Relaxed surfaces of ZrMnIr (Cmcm)

Miller indices refer to the conventional cell with roughly a = 5.4 Å, b = 8.8 Å, c = 8.3 Å. A slab's termination, or an adsorbate's site, needn't be the most stable one. Unless it was free, the lattice is the bulk crystal's, which may come from another functional.

A (132) slab (20 Ir, 20 Mn and 20 Zr atoms, net moment 1.2 μB), relaxed in r2SCAN:
60
Lattice="9.2291 0 0 -0.2797 9.7178 0 0 0 25.8059" pbc="T T F"
Ir 2.31 8.641 7.888
Mn 4.275 0.812 8.333
Zr 7.278 0.065 8.443
Mn 8 2.972 8.384
Zr 5.589 5.129 8.366
Mn 8.686 5.395 8.498
Mn 0.085 7.869 8.491
Zr 1.202 1.02 8.748
Ir 3.078 3.304 8.652
Ir 4.694 8.028 8.771
Zr 2.525 5.924 8.955
Ir 5.759 2.56 9.484
Ir 7.066 7.113 9.644
Zr 1.171 3.615 10.504
Zr 2.5 8.54 10.487
Ir 8.076 1.68 10.613
Mn 3.542 1.715 10.679
Mn 4.207 4.14 10.738
Mn 8.653 8.94 10.689
Ir 0.241 6.454 10.765
Mn 4.892 6.513 10.773
Zr 7.273 4.524 10.995
Zr 5.605 9.377 11.03
Ir 1.293 1.017 11.689
Ir 2.603 5.83 11.874
Zr 5.866 2.324 12.578
Zr 7.285 7.142 12.66
Ir 3.658 0.367 12.827
Mn 8.269 0.313 12.855
Mn 8.949 2.737 12.903
Mn 4.195 7.595 12.903
Ir 5.012 5.106 12.979
Mn 0.401 5.16 12.951
Zr 1.105 8.049 13.145
Zr 2.803 3.149 13.228
Ir 5.787 9.361 13.931
Ir 7.377 4.456 14.117
Zr 1.397 0.949 14.811
Zr 2.785 5.814 14.775
Mn 3.498 8.677 15.033
Ir 8.149 8.737 15.04
Mn 4.463 1.333 15.068
Mn 5.128 3.758 15.127
Mn 8.966 6.251 15.117
Ir 0.594 3.793 15.193
Zr 7.498 1.858 15.302
Zr 5.89 6.651 15.318
Ir 1.324 8.078 16.162
Ir 2.911 2.913 16.322
Zr 5.865 9.266 16.851
Ir 3.696 7.163 17.035
Zr 7.468 4.453 17.058
Ir 5.591 2.169 17.154
Mn 9.213 0.078 17.308
Mn 8.305 7.322 17.315
Zr 3.08 0.344 17.44
Mn 0.67 2.501 17.421
Zr 1.392 5.408 17.363
Mn 4.395 4.661 17.473
Ir 6.08 6.55 17.918

A (110) slab (12 Ir, 12 Mn and 12 Zr atoms, net moment 0.7 μB), relaxed in r2SCAN:
36
Lattice="5.1644 0 0 0 8.2366 0 0 0 27.3996" pbc="T T F"
Zr 2.679 4.608 7.633
Ir 4.832 6.177 7.564
Zr 2.679 7.747 7.633
Mn 1.044 2.059 8.195
Ir 3.492 2.059 8.546
Mn 0.012 4.127 9.077
Mn 0.012 8.228 9.077
Ir 1.517 6.177 9.685
Mn 4.022 6.177 9.927
Zr 2.641 0.499 10.674
Ir 0.053 2.059 10.684
Zr 2.641 3.619 10.674
Ir 2.77 6.177 12.107
Zr 0.184 4.639 12.163
Zr 0.184 7.716 12.163
Mn 4.071 2.059 12.941
Ir 1.432 2.059 12.983
Mn 2.832 0 13.7
Mn 2.832 4.118 13.7
Ir 4.232 6.177 14.416
Mn 1.593 6.177 14.459
Zr 0.316 0.52 15.236
Zr 0.316 3.598 15.236
Ir 2.894 2.059 15.293
Zr 3.023 4.617 16.725
Ir 0.447 6.177 16.716
Zr 3.023 7.737 16.725
Mn 1.642 2.059 17.472
Ir 4.147 2.059 17.714
Mn 0.487 0.008 18.323
Mn 0.487 4.11 18.323
Ir 2.172 6.177 18.854
Mn 4.62 6.177 19.204
Zr 2.986 0.49 19.766
Ir 0.833 2.059 19.835
Zr 2.986 3.628 19.766

A (112) slab (16 Ir, 16 Mn and 16 Zr atoms, net moment 1.3 μB), relaxed in r2SCAN:
48
Lattice="5.1644 0 0 -0.4998 12.3599 0 0 0 27.0513" pbc="T T F"
Zr 2.543 0.959 7.808
Mn 3.575 10.457 7.818
Ir 1.027 10.728 8.159
Zr -0.229 7.713 8.469
Ir 2.282 3.745 8.697
Mn 2.379 6.206 8.747
Mn 5.137 0.071 8.976
Ir 2.339 8.769 9.322
Zr 4.971 4.521 9.468
Mn 1.156 1.939 10.021
Ir 3.687 1.879 10.051
Zr 2.15 11.563 10.402
Zr -0.33 9.757 10.614
Mn 1.148 6.965 10.897
Ir 3.782 6.999 10.858
Zr 2.503 4.29 11.332
Ir 0.026 0.206 11.585
Mn -0.008 2.791 12.017
Mn 2.352 8.88 11.968
Ir -0.027 5.341 12.449
Zr 2.634 1.277 12.662
Ir 0.928 10.791 13.029
Mn 3.561 10.817 13.038
Zr -0.182 8.106 13.395
Zr 2.514 6.308 13.656
Ir 1.405 3.623 14.022
Mn 3.935 3.596 14.013
Zr 0.198 0.776 14.39
Ir 2.359 9.073 14.602
Mn 2.34 11.622 15.034
Mn -0.02 5.534 15.084
Ir 2.806 1.847 15.466
Zr -0.171 10.123 15.719
Mn 1.184 7.448 16.154
Ir 3.715 7.415 16.194
Zr 2.662 4.657 16.437
Zr 0.182 2.851 16.65
Mn 1.676 0.114 17.03
Ir 4.31 0.174 17.001
Zr 2.526 9.892 17.583
Ir -0.006 5.645 17.73
Mn 2.859 1.983 18.075
Mn -0.046 8.207 18.304
Ir 0.051 10.668 18.354
Zr 2.561 6.7 18.583
Ir 1.306 3.685 18.893
Zr 0.289 1.095 19.244
Mn 3.922 3.956 19.234

A (101) slab (20 Ir, 20 Mn and 20 Zr atoms, net moment 3.8 μB), relaxed in r2SCAN:
60
Lattice="8.7996 0 0 0 9.8536 0 0 0 26.3024" pbc="T T F"
Mn 1.398 4.562 7.403
Zr 5.903 5.734 8.425
Zr 7.376 0.985 8.464
Mn 4.258 1.558 8.466
Mn 0.081 6.507 8.527
Ir 3.521 4.241 8.682
Ir 0.861 9.234 8.72
Ir 8.041 4.093 8.763
Ir 5.229 9.17 8.878
Zr 3.057 6.846 9.043
Zr 1.375 1.938 9.075
Mn 5.807 3.179 9.716
Mn 7.377 8.118 9.706
Zr 1.483 4.493 10.626
Zr 2.911 9.428 10.612
Ir 3.536 2.453 10.848
Ir 5.251 7.298 10.836
Ir 0.884 7.376 10.831
Ir 7.931 2.394 10.878
Mn 4.423 4.896 10.968
Mn 8.777 9.81 10.974
Zr 5.839 0.388 11.205
Zr 7.353 5.302 11.212
Mn 2.984 6.65 12.032
Mn 1.417 1.722 12.051
Zr 5.836 2.993 12.874
Zr 7.361 7.919 12.86
Ir 3.591 0.983 13.103
Ir 0.802 5.923 13.09
Ir 7.998 0.962 13.213
Mn 0 3.442 13.151
Ir 5.209 5.902 13.2
Mn 4.4 8.369 13.151
Zr 2.964 3.892 13.428
Zr 1.438 8.82 13.443
Mn 5.815 0.235 14.271
Mn 7.382 5.163 14.252
Zr 1.447 1.583 15.09
Zr 2.961 6.497 15.098
Mn 4.377 1.989 15.334
Mn 0.022 6.929 15.329
Ir 0.868 4.491 15.425
Ir 5.263 4.432 15.454
Ir 3.548 9.44 15.467
Ir 7.915 9.363 15.471
Zr 7.317 2.392 15.676
Zr 5.889 7.311 15.69
Mn 2.992 3.706 16.586
Mn 1.423 8.621 16.596
Zr 7.425 4.947 17.227
Zr 5.743 0.039 17.259
Ir 3.571 7.569 17.424
Ir 0.759 2.792 17.54
Ir 5.279 2.644 17.621
Ir 7.939 7.505 17.583
Mn 8.719 0.378 17.775
Mn 4.541 5.327 17.837
Zr 1.424 5.9 17.838
Zr 2.897 1.151 17.877
Mn 7.402 2.323 18.9

A (113) slab (20 Ir, 20 Mn and 20 Zr atoms, net moment 0.9 μB), relaxed in r2SCAN with the first 19 atoms held:
60
Lattice="5.1644 0 0 1.8326 16.0912 0 0 0 26.5677" pbc="T T F"
Mn 5.886 13.832 11.243
Ir 3.251 13.816 11.253
Zr 2.647 0.512 11.382
Ir 5.15 4.53 11.992
Mn 2.332 8.174 12.217
Ir 4.679 11.819 12.442
Zr 2.018 15.837 13.052
Ir 1.414 2.533 13.182
Mn 3.943 2.517 13.191
Zr 2.517 5.279 13.336
Mn 4.665 14.241 13.396
Zr 4.979 7.112 13.457
Mn 3.554 9.874 13.602
Ir 6.083 9.857 13.611
Zr 2.147 12.645 13.741
Ir 2.817 0.571 14.35
Mn 5.164 4.216 14.576
Ir 2.347 7.861 14.801
Zr 4.85 11.879 15.411
Mn 6.843 15.874 7.502
Ir 2.406 3.726 8.125
Mn 3.504 10.406 8.381
Zr 5 7.658 8.546
Mn 2.425 6.128 8.586
Zr 1.892 13.102 8.672
Mn 1.151 1.622 8.781
Ir 6.072 10.488 8.76
Zr 4.411 14.976 8.866
Ir 3.644 1.583 8.967
Zr 5.073 4.424 8.958
Ir 2.379 8.502 9.611
Mn 4.595 12.195 9.823
Ir 1.866 15.769 10.124
Zr 2.536 3.745 10.697
Mn 1.166 6.464 10.824
Ir 3.804 6.516 10.812
Mn 5.158 2.119 11.012
Zr 4.816 9.261 11.057
Zr 2.128 11.094 11.114
Mn 3.458 14.646 15.536
Ir 6.088 14.646 15.53
Zr 0.196 1.312 15.664
Zr 2.68 3.125 15.744
Mn 2.319 10.304 15.773
Mn 1.181 5.918 15.968
Ir 3.711 5.884 15.977
Zr 4.976 8.652 16.088
Ir 2.319 12.781 16.864
Mn 2.892 0.173 16.988
Ir 5.121 3.889 17.182
Ir 3.943 10.763 17.701
Zr 2.445 7.931 17.827
Zr 4.771 13.424 17.923
Ir 1.406 1.893 18.023
Zr 2.185 15.361 18.012
Mn 1.314 10.822 18.126
Zr 2.519 4.731 18.246
Mn 5.089 6.264 18.217
Mn 3.984 1.977 18.4
Ir 5.168 8.669 18.668

A (132) slab (20 Ir, 20 Mn and 20 Zr atoms, net moment 0.7 μB), relaxed in r2SCAN with the first 22 atoms held:
60
Lattice="9.2291 0 0 -0.2797 9.7178 0 0 0 25.1879" pbc="T T F"
Mn 3.511 1.691 10.814
Ir 8.142 1.719 10.769
Mn 4.195 4.105 10.839
Mn 8.67 8.964 10.839
Ir 0.248 6.49 10.909
Mn 4.879 6.519 10.863
Zr 7.261 4.536 11.132
Zr 5.604 9.416 11.099
Ir 1.311 1.029 11.871
Ir 2.605 5.812 11.992
Zr 5.883 2.305 12.731
Zr 7.261 7.144 12.764
Mn 8.266 0.322 13
Ir 3.667 0.351 12.954
Mn 8.949 2.737 13.024
Mn 0.404 5.151 13.049
Mn 4.195 7.595 13.024
Ir 5.003 5.122 13.094
Zr 2.786 3.168 13.317
Zr 1.129 8.047 13.285
Ir 5.786 9.379 14.056
Ir 7.359 4.444 14.178
Ir 1.044 3.691 7.907
Ir 2.321 8.596 8.001
Zr 7.297 0.054 8.548
Mn 4.286 0.753 8.486
Mn 7.971 2.964 8.532
Zr 5.567 5.071 8.485
Mn 8.637 5.449 8.621
Mn 0.081 7.898 8.633
Ir 3.411 3.26 8.683
Zr 1.18 1.039 8.85
Ir 4.718 7.995 8.859
Zr 2.494 5.92 9.013
Ir 5.802 2.437 9.691
Ir 7.068 7.149 9.795
Zr 1.109 3.643 10.557
Zr 2.485 8.533 10.592
Zr 1.372 0.961 14.926
Zr 2.764 5.835 14.892
Mn 4.441 1.375 15.176
Mn 5.133 3.8 15.244
Mn 8.933 6.248 15.217
Mn 3.473 8.705 15.159
Ir 8.147 8.713 15.185
Ir 0.564 3.796 15.317
Zr 7.482 1.809 15.419
Zr 5.841 6.709 15.424
Ir 1.351 7.978 16.314
Ir 2.917 3.008 16.457
Zr 7.523 4.388 17.02
Zr 5.793 9.301 16.973
Ir 3.873 7.261 17.157
Ir 5.564 2.23 17.266
Mn 8.173 7.234 17.423
Mn -0.261 9.706 17.445
Zr 3.041 0.466 17.547
Mn 0.639 2.46 17.514
Mn 4.452 4.799 17.529
Zr 1.367 5.375 17.472

A (114) slab (24 Ir, 24 Mn and 24 Zr atoms, net moment 4.2 μB), relaxed in r2SCAN:
72
Lattice="5.1644 0 0 -0.9995 20.1878 0 0 0 26.8607" pbc="T T F"
Ir 4.669 4.427 7.942
Mn 3.263 2.258 8.187
Zr 3.857 19.79 8.229
Ir 0.622 2.146 8.641
Mn 4.76 6.803 8.616
Mn 4.18 16.661 8.681
Zr 2.215 5.119 8.835
Zr 2.169 8.353 8.796
Mn 0.678 11.088 8.946
Ir 3.254 11.132 9.336
Ir 2.363 0.212 9.416
Zr 4.269 13.749 9.575
Ir -0.443 9.052 9.948
Zr 1.673 15.633 9.963
Mn 0.286 18.296 10.255
Ir 2.81 18.34 10.273
Zr 4.844 4.188 10.475
Mn 2.315 2.515 10.578
Mn 1.764 12.707 10.576
Zr 4.963 0.936 10.868
Ir 0.963 6.928 10.905
Mn 3.494 6.897 10.903
Ir 4.199 16.205 11.255
Zr 1.983 9.64 11.484
Ir 2.331 4.813 11.798
Zr 4.454 11.449 11.75
Ir 0.403 14.133 12.207
Mn 3.03 14.159 12.193
Zr 1.511 20.097 12.325
Mn 4.677 8.4 12.497
Mn 4.171 18.478 12.462
Zr 1.662 16.863 12.686
Mn 1.121 2.687 12.793
Ir 3.726 2.686 12.789
Ir 1.839 12.034 13.14
Zr 4.848 5.425 13.265
Zr 2.149 7.196 13.595
Ir -0.007 0.586 13.72
Mn 0.711 9.933 14.068
Ir 3.271 9.934 14.071
Zr 4.336 15.946 14.175
Mn 2.32 4.22 14.364
Mn 1.826 14.331 14.399
Zr 4.487 12.711 14.536
Mn 2.967 18.649 14.667
Ir 0.43 18.675 14.653
Zr 2.543 1.171 15.111
Ir 4.666 7.807 15.062
Zr 5.014 2.981 15.377
Ir 1.798 16.603 15.605
Ir 0.87 5.692 15.956
Mn 3.503 5.723 15.958
Zr 2.034 11.685 15.993
Mn -0.482 10.105 16.283
Mn -0.931 20.102 16.284
Zr 2.153 8.433 16.385
Mn 0.547 14.512 16.605
Ir 3.187 14.468 16.588
Ir 2.276 3.568 16.913
Zr -0.84 17.175 16.898
Zr 1.728 19.059 17.286
Ir -0.53 12.409 17.444
Ir 3.743 1.488 17.525
Mn 1.154 1.532 17.915
Zr 4.782 7.502 18.026
Zr 4.828 4.268 18.065
Mn 2.237 5.818 18.245
Ir 1.21 10.474 18.22
Mn 1.818 16.147 18.18
Zr 2.14 13.019 18.632
Mn 3.735 10.362 18.674
Ir 2.328 8.194 18.919

A (010) slab (12 Ir, 12 Mn and 12 Zr atoms, net moment 3.3 μB), relaxed in r2SCAN:
36
Lattice="5.4085 0 0 0 8.2366 0 0 0 26.6893" pbc="T T F"
Mn 0 2.059 7.311
Zr 2.704 0.453 7.647
Zr 2.704 3.666 7.647
Ir 1.402 6.177 8.386
Ir 4.006 6.177 8.386
Mn 0 0.015 8.838
Mn 0 4.103 8.838
Ir 1.365 2.059 9.659
Ir 4.043 2.059 9.659
Zr 2.704 4.647 10.458
Mn 0 6.177 10.46
Zr 2.704 7.708 10.458
Mn 2.704 2.059 11.841
Zr 0 0.536 11.874
Zr 0 3.583 11.874
Ir 1.335 6.177 12.606
Ir 4.074 6.177 12.606
Mn 2.704 0 13.345
Mn 2.704 4.118 13.345
Ir 1.335 2.059 14.084
Ir 4.074 2.059 14.084
Zr 0 4.654 14.815
Mn 2.704 6.177 14.849
Zr 0 7.701 14.815
Zr 2.704 0.528 16.231
Mn 0 2.059 16.23
Zr 2.704 3.59 16.231
Ir 1.365 6.177 17.03
Ir 4.043 6.177 17.03
Mn 0 4.133 17.851
Mn 0 8.221 17.851
Ir 1.402 2.059 18.303
Ir 4.006 2.059 18.303
Zr 2.704 4.571 19.043
Zr 2.704 7.784 19.043
Mn 0 6.177 19.378

A (130) slab (16 Ir, 16 Mn and 16 Zr atoms, net moment 4.9 μB), relaxed in r2SCAN:
48
Lattice="8.2366 0 0 0 9.2291 0 0 0 25.3712" pbc="T T F"
Mn 6.177 1.281 7.49
Ir 2.059 0.132 7.899
Mn 0.048 5.022 8.692
Mn 4.07 5.022 8.692
Zr 4.549 8.14 8.864
Zr 7.806 8.14 8.864
Zr 0.507 1.925 8.984
Zr 3.611 1.925 8.984
Ir 6.177 3.47 8.971
Ir 2.059 6.679 9.118
Mn 6.177 5.818 9.923
Ir 6.177 0.998 10
Ir 2.059 4.189 10.109
Mn 2.059 8.85 10.259
Ir 6.177 7.912 11.343
Zr 4.626 3.343 11.388
Zr 7.729 3.343 11.388
Zr 0.502 6.439 11.413
Zr 3.616 6.439 11.413
Mn 4.133 0.266 11.463
Mn 8.222 0.266 11.463
Ir 2.059 1.875 11.515
Ir 6.177 5.535 12.517
Mn 6.177 0.948 12.682
Mn 2.059 4.086 12.689
Ir 2.059 8.728 12.854
Ir 6.177 3.159 13.856
Mn 0.015 4.768 13.908
Mn 4.103 4.768 13.908
Zr 0.507 1.691 13.983
Zr 3.611 1.691 13.983
Ir 2.059 6.351 14.028
Zr 4.62 7.824 13.958
Zr 7.734 7.824 13.958
Mn 6.177 5.413 15.113
Ir 6.177 0.845 15.262
Ir 2.059 4.036 15.371
Mn 2.059 8.446 15.448
Ir 6.177 7.584 16.254
Ir 2.059 1.564 16.4
Zr 4.625 3.109 16.387
Zr 7.73 3.109 16.387
Zr 0.431 6.123 16.508
Zr 3.688 6.123 16.508
Mn 4.166 0.012 16.679
Mn 8.189 0.012 16.679
Ir 6.177 4.902 17.473
Mn 2.059 3.753 17.882

A (221) slab (20 Ir, 20 Mn and 20 Zr atoms, net moment 1 μB), relaxed in r2SCAN with the first 20 atoms held:
60
Lattice="5.1644 0 0 2.3323 17.1055 0 0 0 25.5724" pbc="T T F"
Zr 4.85 17.02 10.895
Mn 2.332 13.139 11.416
Zr 4.979 9.259 11.937
Zr 2.517 4.885 12.285
Mn 1.222 2.185 12.357
Ir 3.751 2.18 12.375
Ir 2.347 10.728 12.395
Mn 0 0 12.526
Ir 5.15 6.378 12.656
Ir 3.746 14.925 12.676
Mn 6.275 14.92 12.694
Zr 4.979 12.221 12.766
Zr 2.517 7.847 13.114
Mn 5.164 3.966 13.635
Zr 2.647 0.085 14.156
Zr 2.517 12.817 14.504
Ir 5.179 1.554 14.614
Ir 3.751 10.112 14.594
Mn 6.386 10.117 14.576
Mn 5.164 7.932 14.744
Zr 2.313 10.395 7.632
Mn 3.406 3.49 7.753
Zr 4.988 6.194 7.933
Mn 2.239 1.238 8.018
Ir 4.435 11.983 7.995
Mn 3.268 16.049 8.121
Ir 0.656 3.584 8.176
Ir 2.205 7.795 8.243
Zr 2.089 13.34 8.445
Ir 5.764 16.16 8.516
Zr 4.945 9.143 8.824
Mn 2.366 5.255 9.153
Zr 4.937 1.305 9.676
Ir 2.379 2.76 10.143
Ir 6.14 11.355 10.095
Zr 4.829 14.015 10.09
Mn 3.597 11.345 10.21
Ir 3.826 6.993 10.379
Mn 2.386 9.161 10.367
Ir 2.358 15.504 10.423
Mn 1.184 6.996 10.515
Zr 4.978 4.298 10.551
Zr 2.653 3.086 14.938
Ir 1.379 5.748 14.942
Mn 3.921 5.765 14.858
Ir 5.132 14.377 14.92
Zr 2.553 15.804 15.359
Mn 5.138 11.855 15.897
Zr 2.61 7.996 16.255
Ir 1.763 1.115 16.624
Zr 5.351 3.779 16.595
Ir 5.306 9.315 16.82
Mn 4.318 1.044 16.934
Ir 6.84 13.536 16.881
Mn 5.247 15.947 17.037
Ir 2.959 5.203 17.103
Zr 2.52 10.943 17.112
Mn 4.096 13.649 17.284
Zr 5.256 6.687 17.453
Mn 2.804 2.932 18.155

A (023) slab (20 Ir, 20 Mn and 20 Zr atoms, net moment 2.6 μB), relaxed in r2SCAN with the first 19 atoms held:
60
Lattice="5.4085 0 0 -2.7043 15.5585 0 0 0 26.4694" pbc="T T F"
Ir -1.364 11.432 11.141
Ir 1.364 11.432 11.141
Zr 0 14.057 11.317
Mn 0 2.307 11.982
Mn 2.704 5.913 12.158
Mn 0 9.519 12.335
Zr 2.704 13.327 13
Ir 1.364 0.393 13.176
Ir 4.045 0.393 13.176
Zr 2.704 3.13 13.281
Mn 0 11.826 13.323
Zr 0 4.963 13.366
Ir 1.34 7.7 13.471
Ir 4.068 7.7 13.471
Zr 2.704 10.324 13.646
Mn 0 14.132 14.311
Mn 0 2.18 14.488
Mn 2.704 5.787 14.665
Zr 0 9.595 15.33
Mn 2.704 13.423 7.516
Mn 2.704 1.295 7.595
Mn 2.704 3.654 8.585
Zr 0 5.174 8.559
Zr 2.704 10.621 8.676
Zr 0 12.52 8.724
Ir -1.354 7.893 8.808
Ir 1.354 7.893 8.808
Ir -1.309 15.145 8.937
Ir 1.309 15.145 8.937
Zr 0 2.051 8.98
Mn 2.704 5.98 9.584
Mn 0 9.761 9.727
Mn 2.704 13.244 10.03
Zr 2.704 1.504 10.683
Ir 1.338 4.114 10.8
Ir 4.071 4.114 10.8
Mn 0 0.004 11.023
Zr 0 6.914 10.96
Zr 2.704 8.704 11.034
Ir -1.366 12.197 15.537
Ir 1.366 12.197 15.537
Mn 2.704 8.088 15.617
Zr 2.704 14.966 15.599
Zr 2.704 1.189 15.686
Ir 1.365 3.976 15.845
Ir 4.043 3.976 15.845
Zr 0 6.607 15.968
Mn 2.704 10.402 16.808
Mn 0 13.919 16.873
Mn 0 2.106 17.057
Zr 2.704 5.988 17.684
Ir -1.322 8.432 17.679
Ir 1.322 8.432 17.679
Ir 1.349 0.197 17.841
Ir 4.059 0.197 17.841
Zr 0 11.033 17.87
Zr 2.704 13.043 17.889
Zr 2.704 2.906 18.097
Mn 0 4.418 18.063
Mn 0 6.756 19.085

A (021) slab (12 Ir, 12 Mn and 12 Zr atoms, net moment 1.1 μB), relaxed in r2SCAN with the first 12 atoms held:
36
Lattice="5.4085 0 0 -2.7043 9.3381 0 0 0 26.0341" pbc="T T F"
Zr 0 8.198 11.381
Ir 1.364 1.429 12.046
Ir 4.045 1.429 12.046
Mn 0 3.633 12.292
Ir -1.364 5.836 12.538
Ir 1.364 5.836 12.538
Zr 2.704 8.406 13.204
Zr 2.704 3.412 13.812
Mn 2.704 0.419 13.938
Mn 0 7.265 14.233
Mn 0 4.773 14.527
Zr 0 1.781 14.653
Zr 0 0.917 7.745
Mn 2.704 5.83 8.184
Ir 1.409 3.429 8.361
Ir 4 3.429 8.361
Ir -1.278 8.047 8.774
Ir 1.278 8.047 8.774
Zr 2.704 1.175 9.406
Zr 0 5.457 9.684
Mn 0 2.487 10.124
Mn 0 0.01 10.398
Mn 2.704 6.857 10.606
Zr 2.704 3.901 10.78
Zr 2.704 6.14 15.259
Ir -1.363 8.699 15.933
Ir 1.363 8.699 15.933
Mn 2.704 1.553 16.156
Ir 1.342 3.748 16.409
Ir 4.066 3.748 16.409
Zr 0 6.213 17.005
Zr 0 1.472 17.618
Mn 2.704 7.756 17.922
Mn 2.704 5.207 18.072
Zr 0 9.027 18.348
Mn 2.704 2.568 18.406
